Relaxed structures: P42/mnm RuO2(100) on Fm-3m ZrC(100)

5 cells of RuO2(100) on 6 of ZrC(100), with [012] along [01-3]; the film is strained by −0.1% and −4.3% in the plane and +3.0% along its normal. The learned potential PET-MAD placed the film on the substrate, for up to three pairs of terminations. DFT then relaxed up to 6 Å on each side of the interface, with the rest of the substrate held and the rest of the film rigid, and the same atoms of each slab alone.

The interface (30 C, 60 O, 30 Ru and 30 Zr atoms), relaxed in r2SCAN+rVV10:
150
Lattice="3.3272 6.6543 0 -6.6543 6.6543 0 0 0 38.4" pbc="T T F"
Zr -0.003 3.326 7.132
C -1.665 4.987 7.056
C 1.662 4.988 7.056
Zr -3.33 6.654 7.132
Zr -0.003 6.654 7.132
Zr 3.324 6.654 7.132
C -4.992 8.315 7.056
C -1.665 8.315 7.056
C 1.662 8.315 7.056
Zr -3.33 9.981 7.132
Zr -0.003 9.981 7.132
C -1.665 11.642 7.056
Zr -1.665 1.665 9.425
C -0.003 3.325 9.387
Zr -4.992 4.992 9.425
Zr -1.665 4.992 9.425
Zr 1.662 4.992 9.425
C -3.33 6.652 9.387
C -0.003 6.652 9.387
C 3.324 6.652 9.387
Zr -4.992 8.319 9.425
Zr -1.665 8.319 9.425
C -3.33 9.98 9.387
C -0.003 9.98 9.387
Zr 0 0 11.745
C -1.664 1.664 11.745
Zr -3.327 3.327 11.745
Zr 0 3.327 11.745
C -4.991 4.991 11.745
C -1.664 4.991 11.745
C 1.664 4.991 11.745
Zr -3.327 6.654 11.745
Zr 0 6.654 11.745
C -4.991 8.318 11.745
C -1.664 8.318 11.745
Zr -3.327 9.982 11.745
C -3.301 3.33 14.036
Zr -1.676 8.308 14.045
Zr -1.646 1.673 14.082
C -0.023 3.341 14.105
Zr -4.989 4.996 14.097
Zr -1.683 4.984 14.119
Zr 1.649 4.994 14.124
C -6.629 6.647 14.07
C 0.008 6.634 14.097
C -3.343 6.659 14.127
Zr -4.986 8.314 14.117
C -3.334 9.977 14.095
C -1.549 8.256 16.183
C -1.582 1.606 16.401
Zr -6.59 6.628 16.416
Zr 0.041 6.729 16.372
C -5.047 8.435 16.414
Zr -3.281 9.909 16.425
Zr -0.059 9.994 16.393
C -1.691 11.508 16.378
Zr -0.067 3.269 16.483
C 1.672 5.001 16.455
C -1.803 5.098 16.519
Zr -3.298 6.724 16.572
O 1.578 5.579 17.766
O -2.949 8.396 18.008
O -5.534 6.72 18.223
O -0.59 3.862 18.378
O -0.019 9.49 18.367
Ru -4.83 8.539 18.601
Ru -2.386 4.476 18.862
Ru 2.58 7.216 18.91
Ru -1.889 9.946 18.917
Ru -0.242 5.678 18.993
O -3.809 10.172 19.461
O -4.244 4.824 19.619
O -1.945 6.242 19.593
O 0.755 7.303 19.689
O 0.141 2.013 19.771
O -4.239 7.656 20.301
O -3.38 12.713 20.333
O 0.617 4.672 20.405
O -1.533 8.735 20.381
O -2.115 3.39 20.466
Ru -4.865 5.981 21.108
Ru -4.275 11.194 21.105
Ru -0.328 3.144 21.216
Ru -2.546 7.234 21.176
Ru 0.258 8.491 21.163
O -1.301 1.657 22.046
O 1.458 3.037 22.029
O -0.716 7.013 22.007
O -2.504 11.059 21.951
O -3.216 5.647 22.097
O -0.898 4.317 22.617
O 1.745 5.68 22.571
O -5.57 7.049 22.59
O -2.964 8.4 22.636
O -0.259 9.656 22.603
Ru -2.651 4.49 23.49
Ru -0.016 5.847 23.456
Ru 2.658 7.162 23.467
Ru -4.674 8.523 23.493
Ru -1.994 9.864 23.466
O 0.251 2.006 24.372
O -4.407 4.668 24.372
O -1.746 5.999 24.372
O 0.916 7.33 24.372
O -3.742 9.992 24.372
O -2.076 3.338 24.863
O 0.586 4.669 24.863
O -4.072 7.331 24.863
O -1.41 8.662 24.863
O -3.406 12.654 24.863
Ru -0.349 3.2 25.769
Ru -5.007 5.861 25.769
Ru -2.345 7.192 25.769
Ru 0.317 8.523 25.769
Ru -4.341 11.185 25.769
O -1.276 1.729 26.659
O 1.386 3.06 26.659
O -3.272 5.721 26.659
O -0.61 7.052 26.659
O -2.607 11.045 26.659
O -0.941 4.391 27.182
O 1.72 5.722 27.182
O -5.599 7.053 27.182
O -2.938 8.384 27.182
O -0.276 9.715 27.182
Ru -2.68 4.541 28.076
Ru -0.019 5.871 28.076
Ru 2.643 7.202 28.076
Ru -4.676 8.533 28.076
Ru -2.015 9.864 28.076
O 0.239 2.03 28.979
O -4.419 4.692 28.979
O -1.757 6.022 28.979
O 0.904 7.353 28.979
O -3.754 10.015 28.979
O -2.104 3.386 29.532
O 0.558 4.717 29.532
O -4.1 7.379 29.532
O -1.439 8.71 29.532
O -3.435 12.702 29.532
Ru -0.318 3.143 30.378
Ru -4.976 5.804 30.378
Ru -2.315 7.135 30.378
Ru 0.347 8.466 30.378
Ru -4.311 11.128 30.378
O -1.397 1.972 31.374
O 1.265 3.303 31.374
O -3.393 5.965 31.374
O -0.731 7.296 31.374
O -2.728 11.288 31.374

The strained slab of P42/mnm RuO2(100) alone (60 O and 30 Ru atoms), relaxed in r2SCAN+rVV10:
90
Lattice="3.3272 6.6543 0 -6.6543 6.6543 0 0 0 26.88" pbc="T T F"
O 1.583 6.003 6.75
O -5.737 7.321 6.747
O -0.43 10.018 6.744
O -1.087 4.688 6.75
O -3.086 8.67 6.753
Ru -2.669 4.516 7.755
Ru 0 5.844 7.757
Ru 2.663 7.166 7.756
Ru -4.667 8.496 7.757
Ru -2.006 9.838 7.755
O 0.201 2.105 8.577
O -4.457 4.767 8.584
O -1.797 6.097 8.578
O 0.868 7.43 8.573
O -3.79 10.085 8.584
O -2.116 3.406 9.155
O 0.547 4.738 9.161
O -4.112 7.392 9.158
O -1.451 8.727 9.155
O -3.444 12.718 9.158
Ru -0.373 3.248 10.049
Ru -2.367 7.237 10.05
Ru 0.293 8.571 10.048
Ru -5.03 5.905 10.056
Ru -4.363 11.228 10.052
O -1.288 1.752 10.928
O 1.373 3.08 10.93
O -3.283 5.743 10.932
O -0.62 7.076 10.93
O -2.618 11.067 10.935
O -0.952 4.412 11.464
O 1.711 5.74 11.465
O -5.609 7.071 11.467
O -2.947 8.404 11.462
O -0.287 9.736 11.461
Ru -2.688 4.555 12.36
Ru -0.026 5.886 12.358
Ru 2.635 7.217 12.359
Ru -4.684 8.548 12.359
Ru -2.022 9.877 12.36
O 0.23 2.039 13.253
O -4.428 4.701 13.253
O -1.766 6.032 13.253
O 0.896 7.362 13.253
O -3.762 10.024 13.253
O -2.096 3.37 13.743
O 0.566 4.701 13.743
O -4.092 7.363 13.743
O -1.43 8.694 13.743
O -3.427 12.687 13.743
Ru -0.369 3.232 14.649
Ru -5.027 5.894 14.649
Ru -2.365 7.225 14.649
Ru 0.297 8.556 14.649
Ru -4.361 11.217 14.649
O -1.296 1.761 15.54
O 1.366 3.092 15.54
O -3.292 5.754 15.54
O -0.63 7.085 15.54
O -2.627 11.077 15.54
O -0.961 4.424 16.063
O 1.7 5.754 16.063
O -5.619 7.085 16.063
O -2.958 8.416 16.063
O -0.296 9.747 16.063
Ru -2.7 4.573 16.957
Ru -0.039 5.904 16.957
Ru 2.623 7.235 16.957
Ru -4.697 8.566 16.957
Ru -2.035 9.896 16.957
O 0.219 2.062 17.859
O -4.439 4.724 17.859
O -1.778 6.055 17.859
O 0.884 7.386 17.859
O -3.774 10.047 17.859
O -2.124 3.419 18.413
O 0.538 4.75 18.413
O -4.12 7.411 18.413
O -1.459 8.742 18.413
O -3.455 12.735 18.413
Ru -0.339 3.175 19.258
Ru -4.996 5.837 19.258
Ru -2.335 7.168 19.258
Ru 0.327 8.499 19.258
Ru -4.331 11.16 19.258
O -1.417 2.005 20.255
O 1.245 3.335 20.255
O -3.413 5.997 20.255
O -0.751 7.328 20.255
O -2.748 11.321 20.255
